Relaxed structures from a DFT study of SiFI3 adsorbed on Si-terminated CoSi2(111)

They can include metastable forms and reference structures, such as a clean host or a free molecule. Learned potentials proposed many of the starting structures, and made any amorphous part.

A slab (Co36FI3Si73), relaxed in rev-vdW-DF2 with the first 54 atoms held:
113
Lattice="11.3475 0 0 -5.6737 9.8272 0 0 0 30" pbc="T T F"
Si 0 2.184 6
Si 3.783 2.184 6
Si 7.565 2.184 6
Si -1.891 5.46 6
Si 1.891 5.46 6
Si 5.674 5.46 6
Si -3.782 8.735 6
Si 0 8.735 6
Si 3.783 8.735 6
Co 1.891 1.092 6.772
Co 5.674 1.092 6.772
Co 9.456 1.092 6.772
Co 0 4.368 6.772
Co 3.783 4.368 6.772
Co 7.565 4.368 6.772
Co -1.891 7.643 6.772
Co 1.891 7.643 6.772
Co 5.674 7.643 6.772
Si 0 0 7.544
Si 3.783 0 7.544
Si 7.565 0 7.544
Si -1.891 3.276 7.544
Si 1.891 3.276 7.544
Si 5.674 3.276 7.544
Si -3.783 6.552 7.544
Si 0 6.552 7.544
Si 3.783 6.552 7.544
Si 1.891 1.092 9.088
Si 5.674 1.092 9.088
Si 9.456 1.092 9.088
Si 0 4.368 9.088
Si 3.783 4.368 9.088
Si 7.565 4.368 9.088
Si -1.891 7.643 9.088
Si 1.891 7.643 9.088
Si 5.674 7.643 9.088
Co 0 0 9.861
Co 3.783 0 9.861
Co 7.565 0 9.861
Co -1.891 3.276 9.861
Co 1.891 3.276 9.861
Co 5.674 3.276 9.861
Co -3.783 6.552 9.861
Co 0 6.552 9.861
Co 3.783 6.552 9.861
Si 0 2.184 10.633
Si 3.783 2.184 10.633
Si 7.565 2.184 10.633
Si -1.891 5.46 10.633
Si 1.891 5.46 10.633
Si 5.674 5.46 10.633
Si -3.782 8.735 10.633
Si 0 8.735 10.633
Si 3.783 8.735 10.633
Si -1.854 3.255 12.194
Si 1.925 3.253 12.193
Si 5.709 3.254 12.193
Si -3.746 6.531 12.194
Si 0.035 6.53 12.194
Si 3.819 6.53 12.193
Si -5.635 9.806 12.193
Si -1.856 9.806 12.193
Si 1.929 9.807 12.193
Co 0.032 2.163 12.939
Co 3.812 2.165 12.937
Co 7.599 2.166 12.937
Co -1.859 5.44 12.938
Co 1.923 5.439 12.937
Co 5.707 5.44 12.938
Co -3.749 8.716 12.94
Co 0.032 8.718 12.937
Co 3.819 8.717 12.935
Si 1.917 1.075 13.717
Si 5.701 1.077 13.708
Si 9.482 1.075 13.716
Si 0.026 4.351 13.713
Si 3.81 4.351 13.711
Si 7.593 4.352 13.715
Si -1.863 7.627 13.715
Si 1.92 7.628 13.703
Si 5.702 7.626 13.714
Si 0.027 2.163 15.258
Si 3.807 2.166 15.255
Si 7.593 2.169 15.256
Si -1.863 5.441 15.256
Si 1.919 5.439 15.258
Si 5.704 5.442 15.256
Si -3.753 8.717 15.258
Si 0.027 8.719 15.257
Si 3.816 8.717 15.253
Co 1.915 1.073 16.022
Co 5.698 1.078 16.006
Co 9.481 1.074 16.022
Co 0.025 4.348 16.013
Co 3.811 4.35 16.011
Co 7.593 4.352 16.02
Co -1.863 7.625 16.019
Co 1.919 7.626 15.998
Co 5.703 7.626 16.017
Si -1.87 3.262 16.701
Si 1.913 3.263 16.698
Si 5.695 3.262 16.696
Si -3.761 6.538 16.702
Si 0.025 6.539 16.692
Si 3.803 6.539 16.689
Si -5.656 9.811 16.705
Si -1.869 9.814 16.699
Si 1.911 9.809 16.683
F 3.607 8.182 19.859
I 1.754 5.457 20.024
I 0.514 9.296 20.003
Si 2.293 7.752 20.671
I 2.816 7.935 23.044

A slab (Co36FI3Si73), relaxed in rev-vdW-DF2 with the first 54 atoms held:
113
Lattice="11.3475 0 0 -5.6737 9.8272 0 0 0 30" pbc="T T F"
Si 0 2.184 6
Si 3.783 2.184 6
Si 7.565 2.184 6
Si -1.891 5.46 6
Si 1.891 5.46 6
Si 5.674 5.46 6
Si -3.782 8.735 6
Si 0 8.735 6
Si 3.783 8.735 6
Co 1.891 1.092 6.772
Co 5.674 1.092 6.772
Co 9.456 1.092 6.772
Co 0 4.368 6.772
Co 3.783 4.368 6.772
Co 7.565 4.368 6.772
Co -1.891 7.643 6.772
Co 1.891 7.643 6.772
Co 5.674 7.643 6.772
Si 0 0 7.544
Si 3.783 0 7.544
Si 7.565 0 7.544
Si -1.891 3.276 7.544
Si 1.891 3.276 7.544
Si 5.674 3.276 7.544
Si -3.783 6.552 7.544
Si 0 6.552 7.544
Si 3.783 6.552 7.544
Si 1.891 1.092 9.088
Si 5.674 1.092 9.088
Si 9.456 1.092 9.088
Si 0 4.368 9.088
Si 3.783 4.368 9.088
Si 7.565 4.368 9.088
Si -1.891 7.643 9.088
Si 1.891 7.643 9.088
Si 5.674 7.643 9.088
Co 0 0 9.861
Co 3.783 0 9.861
Co 7.565 0 9.861
Co -1.891 3.276 9.861
Co 1.891 3.276 9.861
Co 5.674 3.276 9.861
Co -3.783 6.552 9.861
Co 0 6.552 9.861
Co 3.783 6.552 9.861
Si 0 2.184 10.633
Si 3.783 2.184 10.633
Si 7.565 2.184 10.633
Si -1.891 5.46 10.633
Si 1.891 5.46 10.633
Si 5.674 5.46 10.633
Si -3.782 8.735 10.633
Si 0 8.735 10.633
Si 3.783 8.735 10.633
Si -1.854 3.255 12.193
Si 1.927 3.255 12.193
Si 5.71 3.255 12.194
Si -3.746 6.53 12.193
Si 0.036 6.529 12.193
Si 3.818 6.53 12.193
Si -5.638 9.807 12.193
Si -1.856 9.806 12.194
Si 1.927 9.806 12.193
Co 0.033 2.165 12.938
Co 3.814 2.165 12.938
Co 7.599 2.165 12.938
Co -1.858 5.44 12.939
Co 1.923 5.44 12.938
Co 5.707 5.441 12.937
Co -3.751 8.716 12.937
Co 0.032 8.715 12.938
Co 3.816 8.716 12.937
Si 1.919 1.075 13.712
Si 5.701 1.076 13.71
Si 9.484 1.075 13.711
Si 0.027 4.351 13.716
Si 3.81 4.352 13.711
Si 7.591 4.352 13.712
Si -1.865 7.628 13.712
Si 1.919 7.628 13.711
Si 5.701 7.627 13.714
Si 0.03 2.167 15.256
Si 3.81 2.168 15.258
Si 7.595 2.167 15.259
Si -1.863 5.442 15.256
Si 1.92 5.442 15.256
Si 5.702 5.444 15.255
Si -3.755 8.718 15.255
Si 0.029 8.717 15.258
Si 3.813 8.718 15.254
Co 1.917 1.075 16.012
Co 5.701 1.076 16.009
Co 9.485 1.075 16.011
Co 0.027 4.352 16.02
Co 3.81 4.354 16.012
Co 7.591 4.353 16.014
Co -1.866 7.626 16.012
Co 1.92 7.627 16.012
Co 5.701 7.627 16.017
Si -1.87 3.262 16.695
Si 1.914 3.262 16.696
Si 5.695 3.261 16.695
Si -3.762 6.539 16.699
Si 0.022 6.539 16.695
Si 3.805 6.539 16.699
Si -5.652 9.813 16.699
Si -1.868 9.815 16.694
Si 1.912 9.815 16.695
I 7.747 2.177 20.035
I 3.721 2.271 20.032
I -0.02 8.565 20.03
Si 5.706 1.061 20.793
F 5.704 1.059 22.393

A slab (Co36FI3Si73), relaxed in rev-vdW-DF2 with the first 54 atoms held:
113
Lattice="11.3475 0 0 -5.6737 9.8272 0 0 0 30" pbc="T T F"
Si 0 2.184 6
Si 3.783 2.184 6
Si 7.565 2.184 6
Si -1.891 5.46 6
Si 1.891 5.46 6
Si 5.674 5.46 6
Si -3.782 8.735 6
Si 0 8.735 6
Si 3.783 8.735 6
Co 1.891 1.092 6.772
Co 5.674 1.092 6.772
Co 9.456 1.092 6.772
Co 0 4.368 6.772
Co 3.783 4.368 6.772
Co 7.565 4.368 6.772
Co -1.891 7.643 6.772
Co 1.891 7.643 6.772
Co 5.674 7.643 6.772
Si 0 0 7.544
Si 3.783 0 7.544
Si 7.565 0 7.544
Si -1.891 3.276 7.544
Si 1.891 3.276 7.544
Si 5.674 3.276 7.544
Si -3.783 6.552 7.544
Si 0 6.552 7.544
Si 3.783 6.552 7.544
Si 1.891 1.092 9.088
Si 5.674 1.092 9.088
Si 9.456 1.092 9.088
Si 0 4.368 9.088
Si 3.783 4.368 9.088
Si 7.565 4.368 9.088
Si -1.891 7.643 9.088
Si 1.891 7.643 9.088
Si 5.674 7.643 9.088
Co 0 0 9.861
Co 3.783 0 9.861
Co 7.565 0 9.861
Co -1.891 3.276 9.861
Co 1.891 3.276 9.861
Co 5.674 3.276 9.861
Co -3.783 6.552 9.861
Co 0 6.552 9.861
Co 3.783 6.552 9.861
Si 0 2.184 10.633
Si 3.783 2.184 10.633
Si 7.565 2.184 10.633
Si -1.891 5.46 10.633
Si 1.891 5.46 10.633
Si 5.674 5.46 10.633
Si -3.782 8.735 10.633
Si 0 8.735 10.633
Si 3.783 8.735 10.633
Si -1.852 3.255 12.193
Si 1.926 3.255 12.193
Si 5.711 3.256 12.193
Si -3.746 6.53 12.194
Si 0.034 6.529 12.193
Si 3.818 6.53 12.193
Si -5.637 9.806 12.194
Si -1.856 9.806 12.194
Si 1.928 9.806 12.193
Co 0.034 2.164 12.94
Co 3.815 2.166 12.937
Co 7.602 2.166 12.935
Co -1.859 5.438 12.939
Co 1.921 5.44 12.937
Co 5.708 5.442 12.937
Co -3.751 8.716 12.938
Co 0.032 8.714 12.937
Co 3.816 8.715 12.938
Si 1.919 1.075 13.716
Si 5.702 1.076 13.703
Si 9.485 1.075 13.714
Si 0.027 4.351 13.717
Si 3.81 4.353 13.708
Si 7.591 4.351 13.716
Si -1.865 7.626 13.713
Si 1.919 7.627 13.711
Si 5.702 7.627 13.715
Si 0.03 2.166 15.259
Si 3.81 2.168 15.257
Si 7.599 2.166 15.252
Si -1.864 5.439 15.258
Si 1.916 5.442 15.255
Si 5.702 5.445 15.256
Si -3.753 8.717 15.257
Si 0.028 8.715 15.257
Si 3.813 8.717 15.256
Co 1.92 1.074 16.02
Co 5.702 1.075 15.997
Co 9.486 1.074 16.017
Co 0.024 4.349 16.022
Co 7.59 4.35 16.022
Co 3.807 4.354 16.006
Co -1.866 7.624 16.014
Co 1.92 7.626 16.011
Co 5.702 7.628 16.02
Si -1.873 3.259 16.705
Si 1.914 3.262 16.699
Si 5.694 3.258 16.681
Si -3.761 6.538 16.702
Si 0.022 6.538 16.698
Si 3.804 6.538 16.696
Si -5.652 9.813 16.703
Si -1.866 9.814 16.693
Si 1.912 9.815 16.688
F 7.44 1.631 19.844
I 4.354 2.765 20.006
I -0.103 8.746 20.029
Si 6.128 1.211 20.666
I 6.669 1.399 23.035

A slab (Co36FI3Si73), relaxed in rev-vdW-DF2 with the first 54 atoms held:
113
Lattice="11.3475 0 0 -5.6737 9.8272 0 0 0 30" pbc="T T F"
Si 0 2.184 6
Si 3.783 2.184 6
Si 7.565 2.184 6
Si -1.891 5.46 6
Si 1.891 5.46 6
Si 5.674 5.46 6
Si -3.782 8.735 6
Si 0 8.735 6
Si 3.783 8.735 6
Co 1.891 1.092 6.772
Co 5.674 1.092 6.772
Co 9.456 1.092 6.772
Co 0 4.368 6.772
Co 3.783 4.368 6.772
Co 7.565 4.368 6.772
Co -1.891 7.643 6.772
Co 1.891 7.643 6.772
Co 5.674 7.643 6.772
Si 0 0 7.544
Si 3.783 0 7.544
Si 7.565 0 7.544
Si -1.891 3.276 7.544
Si 1.891 3.276 7.544
Si 5.674 3.276 7.544
Si -3.783 6.552 7.544
Si 0 6.552 7.544
Si 3.783 6.552 7.544
Si 1.891 1.092 9.088
Si 5.674 1.092 9.088
Si 9.456 1.092 9.088
Si 0 4.368 9.088
Si 3.783 4.368 9.088
Si 7.565 4.368 9.088
Si -1.891 7.643 9.088
Si 1.891 7.643 9.088
Si 5.674 7.643 9.088
Co 0 0 9.861
Co 3.783 0 9.861
Co 7.565 0 9.861
Co -1.891 3.276 9.861
Co 1.891 3.276 9.861
Co 5.674 3.276 9.861
Co -3.783 6.552 9.861
Co 0 6.552 9.861
Co 3.783 6.552 9.861
Si 0 2.184 10.633
Si 3.783 2.184 10.633
Si 7.565 2.184 10.633
Si -1.891 5.46 10.633
Si 1.891 5.46 10.633
Si 5.674 5.46 10.633
Si -3.782 8.735 10.633
Si 0 8.735 10.633
Si 3.783 8.735 10.633
Si -1.857 3.258 12.194
Si 1.928 3.258 12.193
Si 5.709 3.255 12.192
Si -3.747 6.529 12.193
Si 0.035 6.531 12.193
Si 3.817 6.528 12.193
Si -5.639 9.807 12.194
Si -1.854 9.807 12.193
Si 1.924 9.807 12.194
Co 0.032 2.17 12.936
Co 3.817 2.167 12.937
Co 7.594 2.167 12.936
Co -1.859 5.442 12.94
Co 1.922 5.442 12.94
Co 5.705 5.438 12.937
Co -3.748 8.716 12.936
Co 0.032 8.716 12.94
Co 3.811 8.715 12.936
Si 1.919 1.077 13.703
Si 5.7 1.076 13.717
Si 9.482 1.077 13.702
Si 0.026 4.354 13.718
Si 3.808 4.353 13.717
Si 7.592 4.353 13.717
Si -1.864 7.628 13.718
Si 1.916 7.628 13.718
Si 5.7 7.627 13.703
Si 0.028 2.171 15.258
Si 3.813 2.17 15.254
Si 7.589 2.17 15.254
Si -1.863 5.444 15.258
Si 1.917 5.444 15.258
Si 5.701 5.44 15.254
Si -3.752 8.718 15.258
Si 0.027 8.719 15.258
Si 3.808 8.718 15.258
Co 1.919 1.079 15.996
Co 5.7 1.078 16.022
Co 9.48 1.078 15.995
Co 0.026 4.354 16.024
Co 3.808 4.353 16.023
Co 7.59 4.352 16.022
Co -1.865 7.628 16.023
Co 1.916 7.628 16.024
Co 5.699 7.626 15.996
Si -1.872 3.26 16.697
Si 1.913 3.26 16.697
Si 5.694 3.264 16.706
Si -3.766 6.541 16.697
Si 0.019 6.54 16.707
Si 3.807 6.541 16.697
Si -5.653 9.815 16.68
Si -1.874 9.818 16.697
Si 1.915 9.818 16.697
I 0.035 2.306 20
I -3.626 8.645 20.011
I 3.695 8.646 20
Si -5.641 9.809 20.77
F -5.646 9.812 22.37

A slab (Co36FI3Si73), relaxed in rev-vdW-DF2 with the first 54 atoms held:
113
Lattice="11.3475 0 0 -5.6737 9.8272 0 0 0 30" pbc="T T F"
Si 0 2.184 6
Si 3.783 2.184 6
Si 7.565 2.184 6
Si -1.891 5.46 6
Si 1.891 5.46 6
Si 5.674 5.46 6
Si -3.782 8.735 6
Si 0 8.735 6
Si 3.783 8.735 6
Co 1.891 1.092 6.772
Co 5.674 1.092 6.772
Co 9.456 1.092 6.772
Co 0 4.368 6.772
Co 3.783 4.368 6.772
Co 7.565 4.368 6.772
Co -1.891 7.643 6.772
Co 1.891 7.643 6.772
Co 5.674 7.643 6.772
Si 0 0 7.544
Si 3.783 0 7.544
Si 7.565 0 7.544
Si -1.891 3.276 7.544
Si 1.891 3.276 7.544
Si 5.674 3.276 7.544
Si -3.783 6.552 7.544
Si 0 6.552 7.544
Si 3.783 6.552 7.544
Si 1.891 1.092 9.088
Si 5.674 1.092 9.088
Si 9.456 1.092 9.088
Si 0 4.368 9.088
Si 3.783 4.368 9.088
Si 7.565 4.368 9.088
Si -1.891 7.643 9.088
Si 1.891 7.643 9.088
Si 5.674 7.643 9.088
Co 0 0 9.861
Co 3.783 0 9.861
Co 7.565 0 9.861
Co -1.891 3.276 9.861
Co 1.891 3.276 9.861
Co 5.674 3.276 9.861
Co -3.783 6.552 9.861
Co 0 6.552 9.861
Co 3.783 6.552 9.861
Si 0 2.184 10.633
Si 3.783 2.184 10.633
Si 7.565 2.184 10.633
Si -1.891 5.46 10.633
Si 1.891 5.46 10.633
Si 5.674 5.46 10.633
Si -3.782 8.735 10.633
Si 0 8.735 10.633
Si 3.783 8.735 10.633
Si -1.852 3.254 12.193
Si 1.926 3.257 12.193
Si 5.71 3.256 12.194
Si -3.745 6.53 12.193
Si 0.036 6.529 12.193
Si 3.818 6.53 12.194
Si -5.638 9.807 12.193
Si -1.857 9.807 12.193
Si 1.927 9.806 12.193
Co 0.035 2.165 12.939
Co 3.813 2.168 12.935
Co 7.6 2.165 12.937
Co -1.857 5.438 12.938
Co 1.924 5.442 12.94
Co 5.707 5.442 12.937
Co -3.751 8.717 12.937
Co 0.032 8.715 12.937
Co 3.815 8.715 12.937
Si 1.921 1.076 13.716
Si 5.7 1.077 13.703
Si 9.485 1.075 13.712
Si 0.029 4.351 13.718
Si 3.81 4.353 13.713
Si 7.593 4.352 13.711
Si -1.865 7.627 13.708
Si 1.919 7.628 13.716
Si 5.701 7.628 13.714
Si 0.034 2.167 15.258
Si 3.81 2.172 15.252
Si 7.598 2.168 15.258
Si -1.859 5.439 15.255
Si 1.921 5.444 15.259
Si 5.703 5.444 15.256
Si -3.755 8.717 15.256
Si 0.029 8.716 15.257
Si 3.813 8.719 15.256
Co 1.922 1.075 16.021
Co 5.702 1.078 15.998
Co 9.488 1.076 16.012
Co 0.031 4.35 16.023
Co 3.81 4.354 16.017
Co 7.594 4.353 16.012
Co -1.865 7.624 16.007
Co 1.919 7.63 16.02
Co 5.7 7.628 16.019
Si -1.868 3.262 16.697
Si 1.919 3.261 16.706
Si 5.696 3.261 16.688
Si -3.76 6.539 16.696
Si 0.023 6.54 16.698
Si 3.805 6.539 16.702
Si -5.65 9.814 16.701
Si -1.864 9.815 16.681
Si 1.912 9.817 16.693
F 4.39 2.299 19.864
I 7.67 1.995 20.024
I -0.764 8.88 20.002
Si 5.402 1.356 20.673
I 4.991 1.722 23.047
